Relaxed crystal structures

RuTe2 (Pa-3), relaxed in PBEsol:
{"group": "Pa-3", "cell": {"a": 6.376}, "sites": [["Ru", "4a", 0, 0, 0], ["Te", "8c", 0.3719, 0.3719, 0.3719]]}

RhAs2 (Pa-3), relaxed in r2SCAN:
{"group": "Pa-3", "cell": {"a": 5.955}, "sites": [["Rh", "4a", 0, 0, 0], ["As", "8c", 0.3825, 0.3825, 0.3825]]}
